Relaxed point defects in FeAlGaSe4 (I-4)

Each is one defect in a periodic cell, named by the atoms that it adds and removes. Nearby atoms may have rearranged, and its site needn't be the most stable one. Unless it was free, the lattice is the bulk crystal's, which may come from another functional.

One Ga vacancy (Al10Fe10Ga9Se40, net moment 1 μB), relaxed in r2SCAN:
69
Lattice="0.0101 5.6637 10.7827 5.6315 11.3369 0.0004 2.8553 31.1565 -5.3919" pbc="T T T"
Se 4.292 29.785 -3.987
Se 7.041 38.252 -3.977
Ga 2.831 22.662 -2.681
Ga 2.836 28.353 -2.641
Se 1.406 12.859 -1.4
Se 4.265 15.593 -1.364
Se 4.261 21.183 -1.387
Se 4.274 26.858 -1.389
Se 7.036 29.853 -1.384
Se 7.054 35.458 -1.358
Se 4.278 32.624 -1.336
Se 7.118 41.201 -1.344
Al 2.838 8.519 0.037
Fe 5.6 11.37 0.019
Al 2.907 14.096 0.023
Fe 5.707 17.008 0.027
Al 2.839 19.843 0.012
Fe 5.662 22.684 0.002
Al 2.852 25.504 0.01
Fe 5.688 28.324 0.04
Al 2.995 31.221 0.013
Fe 5.647 33.925 0.017
Fe 5.696 39.678 -0.007
Se 4.378 12.81 1.344
Se 1.29 4.228 1.354
Se 1.486 9.942 1.41
Se 1.545 15.565 1.384
Se 4.229 18.414 1.403
Se 4.225 24.101 1.404
Se 4.233 35.402 1.397
Se 7.14 38.261 1.403
Se 4.236 29.722 1.451
Se 7.163 32.589 1.458
Ga 5.691 19.841 2.749
Ga 5.7 25.521 2.71
Ga 5.699 31.141 2.745
Ga 5.686 36.818 2.691
Se 1.423 7 4.04
Se 1.489 12.723 4.019
Se 4.278 15.573 4.041
Se 1.501 18.339 4.033
Se 4.262 21.34 4.007
Se 4.277 26.999 4.002
Se 4.271 32.652 4.011
Se 7.107 35.364 4.011
Se 4.272 38.278 4.024
Se 7.119 41.009 3.985
Fe 2.915 14.252 5.383
Al 5.559 16.968 5.397
Fe 2.87 19.859 5.433
Al 5.685 22.699 5.399
Fe 2.844 25.547 5.403
Al 5.693 28.331 5.414
Fe 2.873 31.16 5.404
Al 5.678 34.022 5.394
Al 5.625 39.77 5.413
Se 1.39 9.935 6.795
Se 4.316 12.786 6.793
Se 1.392 15.569 6.829
Se 4.321 18.465 6.845
Se 4.311 24.121 6.778
Se 4.319 29.743 6.8
Se 7.028 32.621 6.804
Se 6.994 38.295 6.768
Ga 2.88 11.346 8.078
Ga 2.824 17.047 8.094
Ga 2.848 22.719 8.108
Se 1.44 12.823 9.392
Se 4.254 15.544 9.389
